Relaxed structures: P63/mmc Tb(10-10) on I-42d SiO2(110)

6 cells of Tb(10-10) on 5 of SiO2(110), with [1-210] along [001]; the film is strained by +2.2% and +0.4% in the plane and −0.8% along its normal. The learned potential PET-MAD placed the film on the substrate, for up to three pairs of terminations. DFT then relaxed up to 6 Å on each side of the interface, with the rest of the substrate held and the rest of the film rigid, and the same atoms of each slab alone.

The interface (O110Si55Tb48), relaxed in r2SCAN+rVV10:
213
Lattice="-5.2997 5.0174 0 -14.5253 -10.0349 0 0 0 43.2" pbc="T T F"
O -13.799 -7.956 6.54
O -14.074 -2.938 6.54
O -9.049 -2.938 6.54
O -9.324 2.079 6.54
O -4.299 2.079 6.54
Si -12.62 -7.558 7.395
Si -12.894 -2.54 7.395
Si -7.87 -2.54 7.395
Si -8.144 2.477 7.395
Si -3.119 2.477 7.395
O -17.055 -6.091 7.674
O -12.03 -6.091 7.674
O -12.305 -1.074 7.674
O -7.28 -1.074 7.674
O -2.255 -1.074 7.674
O -17.091 -3.53 8.361
O -12.066 -3.53 8.361
O -7.041 -3.53 8.361
O -7.316 1.488 8.361
O -2.291 1.488 8.361
Si -17.296 -5.047 8.884
Si -12.271 -5.047 8.884
Si -12.546 -0.03 8.884
Si -7.521 -0.03 8.884
Si -2.496 -0.03 8.884
O -18.8 -5.293 9.416
O -13.775 -5.293 9.416
O -8.75 -5.293 9.416
O -9.025 -0.275 9.416
O -4 -0.275 9.416
O -16.286 -5.298 10.112
O -11.261 -5.298 10.112
O -11.535 -0.281 10.112
O -6.51 -0.281 10.112
O -1.485 -0.281 10.112
Si -19.813 -5.018 10.638
Si -14.788 -5.018 10.638
Si -9.764 -5.018 10.638
Si -10.038 0 10.638
Si -5.013 0 10.638
O -14.337 -8.507 11.126
O -14.612 -3.489 11.126
O -9.587 -3.489 11.126
O -9.862 1.528 11.126
O -4.837 1.528 11.126
O -14.475 -6.001 11.877
O -9.45 -6.001 11.877
O -9.725 -0.984 11.877
O -4.7 -0.984 11.877
O -4.975 4.034 11.877
Si -14.663 -7.526 12.368
Si -14.938 -2.509 12.368
Si -9.912 -2.509 12.368
Si -4.888 -2.509 12.368
Si -5.162 2.509 12.368
O -16.175 -7.797 12.859
O -16.45 -2.779 12.859
O -11.425 -2.779 12.859
O -6.4 -2.779 12.859
O -6.675 2.238 12.859
O -13.663 -7.797 13.604
O -13.938 -2.779 13.604
O -8.913 -2.779 13.604
O -9.187 2.238 13.604
O -4.162 2.238 13.604
Si -12.15 -7.526 14.095
Si -12.425 -2.509 14.095
Si -7.4 -2.509 14.095
Si -7.675 2.509 14.095
Si -2.65 2.509 14.095
O -16.988 -6.001 14.586
O -11.963 -6.001 14.586
O -12.237 -0.984 14.586
O -7.213 -0.984 14.586
O -2.188 -0.984 14.586
O -17.125 -3.492 15.332
O -12.1 -3.492 15.332
O -7.075 -3.492 15.332
O -7.35 1.525 15.332
O -2.325 1.525 15.332
Si -17.313 -5.017 15.822
Si -12.288 -5.017 15.822
Si -7.263 -5.017 15.822
Si -7.537 0 15.822
Si -2.513 0 15.822
O -18.825 -5.288 16.313
O -13.8 -5.288 16.313
O -8.775 -5.288 16.313
O -9.05 -0.271 16.313
O -4.025 -0.271 16.313
O -16.313 -5.288 17.059
O -11.288 -5.288 17.059
O -11.562 -0.271 17.059
O -6.537 -0.271 17.059
O -1.512 -0.271 17.059
Si -14.8 -5.017 17.55
Si -9.775 -5.017 17.55
Si -10.05 0 17.55
Si -5.025 0 17.55
Si 0 0 17.55
O -14.338 -8.51 18.041
O -14.613 -3.492 18.041
O -9.588 -3.492 18.041
O -9.862 1.525 18.041
O -4.837 1.525 18.041
O -14.475 -6.001 18.786
O -9.45 -6.001 18.786
O -9.725 -0.984 18.786
O -4.7 -0.984 18.786
O -4.975 4.034 18.786
Si -14.663 -7.526 19.277
Si -14.938 -2.509 19.277
Si -9.912 -2.509 19.277
Si -4.888 -2.509 19.277
Si -5.162 2.509 19.277
O -6.7 2.219 19.646
O -11.403 -2.892 19.779
O -6.389 -2.836 19.773
O -16.452 -2.717 19.78
O -16.154 -7.78 19.868
O -13.642 -7.76 20.507
O -13.926 -2.781 20.505
O -8.907 -2.736 20.513
O -9.176 2.224 20.507
O -4.182 2.271 20.525
Si -7.641 2.478 20.922
Si -12.145 -7.495 21.026
Si -12.405 -2.573 21.001
Si -7.386 -2.549 21.009
Si -2.681 2.463 21.087
O -12.082 -1.05 21.435
O -2.115 -1.009 21.388
O -7.074 -1.054 21.518
O -11.972 -6.005 21.636
O -17.01 -6.085 21.7
O -7.162 1.518 22.118
O -7.176 -3.59 22.226
O -17.084 -3.491 22.213
O -12.188 -3.518 22.297
O -2.515 1.388 22.277
Si -2.6 -0.17 22.676
Si -12.518 -0.116 22.676
Si -7.426 0.029 22.671
Si -17.285 -4.96 22.829
Si -12.168 -5.012 22.89
O -9.004 -0.033 23.001
O -8.662 -5.653 23.175
O -4.053 -0.674 23.155
O -18.771 -5.056 23.44
O -13.495 -5.352 23.788
O -1.562 -0.42 23.927
O -11.441 -0.247 23.904
O -16.115 -5.042 23.981
O -6.509 -0.242 23.977
O -11.032 -5.149 24.067
Si -9.856 -0.925 24.084
Si -14.941 -6.33 24.188
Si -5.281 3.895 24.157
Si -5.101 -1.069 24.4
Si -9.489 -5.707 24.612
O -8.705 -4.486 25.49
O -9.546 -0.143 25.609
O -4.509 -0.022 25.634
O -5.291 4.389 25.824
O -14.73 -5.861 25.859
Tb -15.33 -3.612 25.887
Tb -12.437 -5.781 25.983
Tb -11.74 0.429 26.121
Tb -2.264 -0.358 26.201
Tb -9.21 -2.424 26.335
Tb -4.875 2.079 26.309
Tb -8.37 1.146 27.056
Tb -18.625 -4.428 27.216
Tb -15.997 -7.057 27.286
Tb -5.655 -1.315 27.27
Tb -9.45 -5.595 27.526
Tb -12.232 -2.834 27.743
Tb -11.493 -7.51 29.28
Tb -14.168 -4.954 29.298
Tb -6.288 3.335 29.296
Tb -7.554 -3.31 29.396
Tb -10.182 -0.717 29.441
Tb -3.513 0.921 29.38
Tb -6.87 0.048 30.237
Tb -14.749 -8.324 30.277
Tb -17.46 -5.815 30.267
Tb -4.227 -2.449 30.268
Tb -10.846 -4.158 30.449
Tb -13.479 -1.665 30.554
Tb -12.833 -6.23 32.47
Tb -15.483 -3.722 32.47
Tb -8.874 -2.049 32.47
Tb -2.266 -0.377 32.47
Tb -11.524 0.46 32.47
Tb -4.916 2.132 32.47
Tb -16.137 -7.064 33.529
Tb -9.529 -5.391 33.529
Tb -18.787 -4.555 33.529
Tb -12.179 -2.882 33.529
Tb -5.571 -1.21 33.529
Tb -8.221 1.299 33.529
Tb -11.509 -7.481 35.503
Tb -14.159 -4.972 35.503
Tb -7.551 -3.3 35.503
Tb -10.201 -0.791 35.503
Tb -3.592 0.882 35.503
Tb -6.242 3.39 35.503
Tb -14.809 -8.317 36.546
Tb -17.459 -5.808 36.546
Tb -10.851 -4.136 36.546
Tb -4.242 -2.463 36.546
Tb -13.501 -1.627 36.546
Tb -6.892 0.045 36.546

The strained slab of P63/mmc Tb(10-10) alone (Tb48), relaxed in r2SCAN+rVV10:
48
Lattice="-5.2997 5.0174 0 -14.5253 -10.0349 0 0 0 24" pbc="T T F"
Tb -12.863 -6.221 6.855
Tb -15.512 -3.713 6.855
Tb -8.904 -2.04 6.855
Tb -2.296 -0.368 6.855
Tb -11.554 0.469 6.855
Tb -4.946 2.141 6.855
Tb -16.169 -7.057 7.9
Tb -9.561 -5.385 7.9
Tb -18.819 -4.548 7.9
Tb -12.211 -2.876 7.9
Tb -5.603 -1.204 7.9
Tb -8.252 1.305 7.9
Tb -11.54 -7.476 9.867
Tb -14.189 -4.967 9.867
Tb -7.581 -3.295 9.867
Tb -10.231 -0.786 9.867
Tb -3.623 0.887 9.867
Tb -6.272 3.395 9.867
Tb -14.844 -8.312 10.929
Tb -17.494 -5.804 10.929
Tb -10.885 -4.131 10.929
Tb -4.277 -2.459 10.929
Tb -13.535 -1.623 10.929
Tb -6.927 0.05 10.929
Tb -12.865 -6.22 13.07
Tb -15.515 -3.711 13.07
Tb -8.906 -2.039 13.07
Tb -2.298 -0.366 13.07
Tb -11.556 0.47 13.07
Tb -4.948 2.143 13.07
Tb -16.17 -7.053 14.129
Tb -9.561 -5.381 14.129
Tb -18.82 -4.544 14.129
Tb -12.211 -2.872 14.129
Tb -5.603 -1.199 14.129
Tb -8.253 1.309 14.129
Tb -11.542 -7.47 16.103
Tb -14.191 -4.962 16.103
Tb -7.583 -3.289 16.103
Tb -10.233 -0.78 16.103
Tb -3.625 0.892 16.103
Tb -6.274 3.401 16.103
Tb -14.842 -8.307 17.145
Tb -17.491 -5.798 17.145
Tb -10.883 -4.125 17.145
Tb -4.275 -2.453 17.145
Tb -13.533 -1.617 17.145
Tb -6.925 0.056 17.145
